Relaxed structures from a DFT study of these cases:
- Br in place of one Mo atom 3.0 Å below the Mo(100) surface
- Br in place of one Mo atom 4.6 Å below the Mo(100) surface

They can include metastable forms, forms that only their symmetry keeps from distorting, and reference structures, such as a clean host or a free molecule. Many lattices were held, and may come from another functional. Learned potentials proposed many of the starting structures, and made any amorphous part.

A slab (1 Br and 55 Mo atoms), relaxed in rev-vdW-DF2 with the first 16 atoms held:
56
Lattice="8.9059 0 0 0 8.9059 0 0 0 22.9" pbc="T T F"
Mo 2.227 0 5.5
Mo 6.679 0 5.5
Mo 0 2.227 5.5
Mo 4.453 2.227 5.5
Mo 2.227 4.453 5.5
Mo 6.679 4.453 5.5
Mo 0 6.679 5.5
Mo 4.453 6.679 5.5
Mo 0 0 7.074
Mo 4.453 0 7.074
Mo 2.227 2.227 7.074
Mo 6.679 2.227 7.074
Mo 0 4.453 7.074
Mo 4.453 4.453 7.074
Mo 2.227 6.679 7.074
Mo 6.679 6.679 7.074
Mo 2.23 0.003 8.619
Mo 6.676 0.003 8.619
Mo 0 2.226 8.612
Mo 4.453 2.23 8.636
Mo 2.224 4.454 8.617
Mo 6.682 4.454 8.617
Mo 0 6.678 8.63
Mo 4.453 6.677 8.632
Mo 2.229 2.23 10.21
Mo 6.677 2.23 10.21
Mo 0 4.457 10.217
Mo 4.453 4.464 10.215
Mo 2.238 6.681 10.209
Mo 6.668 6.681 10.209
Mo 0 8.903 10.211
Mo 4.453 8.903 10.206
Mo 0 2.237 11.753
Mo 4.453 2.234 11.795
Mo 2.233 4.469 11.755
Mo 6.673 4.469 11.755
Mo 0 6.664 11.776
Mo 4.453 6.673 11.805
Mo 2.226 8.895 11.759
Mo 6.68 8.895 11.759
Mo 0 8.886 13.349
Mo 4.453 8.889 13.296
Mo 2.221 2.258 13.368
Mo 6.685 2.258 13.368
Mo 0 4.449 13.409
Mo 4.453 4.475 13.389
Mo 2.21 6.677 13.379
Mo 6.697 6.677 13.379
Mo 2.239 4.501 14.736
Mo 6.669 4.499 14.736
Mo 2.293 0.155 14.795
Mo 6.613 0.155 14.796
Mo -0.001 2.01 14.763
Mo 4.453 2.13 14.798
Mo 8.905 6.686 14.757
Br 4.453 0.02 16.5

A slab (1 Br and 55 Mo atoms), relaxed in rev-vdW-DF2 with the first 16 atoms held:
56
Lattice="8.9059 0 0 0 8.9059 0 0 0 22.9" pbc="T T F"
Mo 2.227 0 5.5
Mo 6.679 0 5.5
Mo 0 2.227 5.5
Mo 4.453 2.227 5.5
Mo 2.227 4.453 5.5
Mo 6.679 4.453 5.5
Mo 0 6.679 5.5
Mo 4.453 6.679 5.5
Mo 0 0 7.074
Mo 4.453 0 7.074
Mo 2.227 2.227 7.074
Mo 6.679 2.227 7.074
Mo 0 4.453 7.074
Mo 4.453 4.453 7.074
Mo 2.227 6.679 7.074
Mo 6.679 6.679 7.074
Mo 2.227 0 8.62
Mo 6.68 0.004 8.623
Mo 0 2.226 8.62
Mo 4.453 2.226 8.619
Mo 6.679 4.449 8.623
Mo 2.226 4.453 8.62
Mo 0.004 6.679 8.624
Mo 4.449 6.679 8.624
Mo 0.006 0.005 10.203
Mo 4.447 0.005 10.202
Mo 2.226 2.226 10.211
Mo 6.68 2.226 10.232
Mo 0.005 4.447 10.202
Mo 4.447 4.447 10.202
Mo 2.225 6.679 10.233
Mo 6.679 6.679 10.202
Mo 6.679 4.458 11.75
Mo 4.457 6.679 11.75
Mo 6.68 8.901 11.75
Mo 2.224 0.022 11.787
Mo 0.022 2.225 11.787
Mo 4.43 2.226 11.783
Mo 2.226 4.43 11.786
Mo 8.901 6.68 11.751
Mo 4.463 4.463 13.335
Mo 8.893 4.466 13.334
Mo 4.465 8.893 13.333
Mo 8.89 8.892 13.337
Mo 6.677 2.227 13.418
Mo 2.228 6.68 13.42
Mo 6.678 6.679 13.374
Mo 6.667 0.036 14.743
Mo 2.22 0.275 14.651
Mo 0.272 2.229 14.653
Mo 4.18 2.22 14.654
Mo 2.22 4.181 14.655
Mo 6.673 4.425 14.742
Mo 0.038 6.672 14.743
Mo 4.43 6.677 14.742
Br 2.223 2.227 16.525

A slab (1 Br and 55 Mo atoms), relaxed in rev-vdW-DF2 with the first 16 atoms held:
56
Lattice="8.9059 0 0 0 8.9059 0 0 0 22.9" pbc="T T F"
Mo 2.227 0 5.5
Mo 6.679 0 5.5
Mo 0 2.227 5.5
Mo 4.453 2.227 5.5
Mo 2.227 4.453 5.5
Mo 6.679 4.453 5.5
Mo 0 6.679 5.5
Mo 4.453 6.679 5.5
Mo 0 0 7.074
Mo 4.453 0 7.074
Mo 2.227 2.227 7.074
Mo 6.679 2.227 7.074
Mo 0 4.453 7.074
Mo 4.453 4.453 7.074
Mo 2.227 6.679 7.074
Mo 6.679 6.679 7.074
Mo 6.679 0.009 8.633
Mo 0.004 2.225 8.631
Mo 4.449 2.225 8.631
Mo 6.679 4.448 8.57
Mo 2.227 4.45 8.635
Mo 0.003 6.683 8.622
Mo 4.45 6.683 8.622
Mo 2.226 8.904 8.624
Mo 2.226 2.216 10.212
Mo 6.679 2.2 10.199
Mo 0.036 4.453 10.199
Mo 4.417 4.453 10.199
Mo 2.226 6.688 10.214
Mo 6.679 6.718 10.198
Mo 0.009 8.905 10.216
Mo 4.444 8.904 10.216
Br 6.679 4.484 11.554
Mo 0.037 2.185 11.813
Mo 4.416 2.185 11.814
Mo 2.226 4.449 11.795
Mo 0.042 6.719 11.795
Mo 4.411 6.719 11.795
Mo 2.226 8.901 11.787
Mo 6.679 8.9 11.78
Mo 2.227 2.2 13.421
Mo 6.68 2.178 13.382
Mo 4.461 4.46 13.391
Mo 8.897 4.46 13.39
Mo 2.226 6.667 13.419
Mo 6.679 6.693 13.408
Mo 0.004 8.899 13.427
Mo 4.449 8.899 13.427
Mo 4.484 2.413 14.817
Mo 8.877 2.413 14.816
Mo 2.227 4.322 14.805
Mo 4.486 6.717 14.785
Mo 8.874 6.717 14.786
Mo 2.226 8.802 14.803
Mo 6.678 8.828 14.8
Mo 6.679 4.176 14.916

A slab (1 Br and 55 Mo atoms), relaxed in rev-vdW-DF2 with the first 16 atoms held:
56
Lattice="8.9059 0 0 0 8.9059 0 0 0 22.9" pbc="T T F"
Mo 2.227 0 5.5
Mo 6.679 0 5.5
Mo 0 2.227 5.5
Mo 4.453 2.227 5.5
Mo 2.227 4.453 5.5
Mo 6.679 4.453 5.5
Mo 0 6.679 5.5
Mo 4.453 6.679 5.5
Mo 0 0 7.074
Mo 4.453 0 7.074
Mo 2.227 2.227 7.074
Mo 6.679 2.227 7.074
Mo 0 4.453 7.074
Mo 4.453 4.453 7.074
Mo 2.227 6.679 7.074
Mo 6.679 6.679 7.074
Mo 2.249 0 8.623
Mo 6.662 0 8.622
Mo 4.45 2.232 8.621
Mo 8.905 2.243 8.625
Mo 2.232 4.453 8.623
Mo 6.675 4.453 8.623
Mo 4.45 6.674 8.621
Mo 8.905 6.663 8.625
Mo 4.456 0 10.218
Mo 2.264 2.26 10.206
Mo 6.638 2.264 10.208
Mo 4.453 4.453 10.221
Mo 8.903 4.453 10.216
Mo 2.264 6.645 10.206
Mo 6.638 6.641 10.208
Br 8.892 0 10.339
Mo 2.262 0 11.795
Mo 6.676 0 11.792
Mo 4.448 2.232 11.792
Mo 8.902 2.245 11.796
Mo 2.236 4.453 11.788
Mo 6.682 4.453 11.798
Mo 4.448 6.674 11.792
Mo 8.902 6.661 11.796
Mo 4.469 0 13.371
Mo 2.198 2.224 13.383
Mo 6.653 2.219 13.381
Mo 0.034 4.453 13.364
Mo 4.474 4.453 13.384
Mo 2.197 6.682 13.383
Mo 6.653 6.687 13.382
Mo 0.024 0 13.457
Mo 2.441 0 14.835
Mo 6.919 0.001 14.847
Mo 4.229 2.213 14.815
Mo 8.657 2.249 14.845
Mo 2.428 4.453 14.81
Mo 6.927 4.453 14.83
Mo 4.229 6.692 14.815
Mo 8.657 6.657 14.845
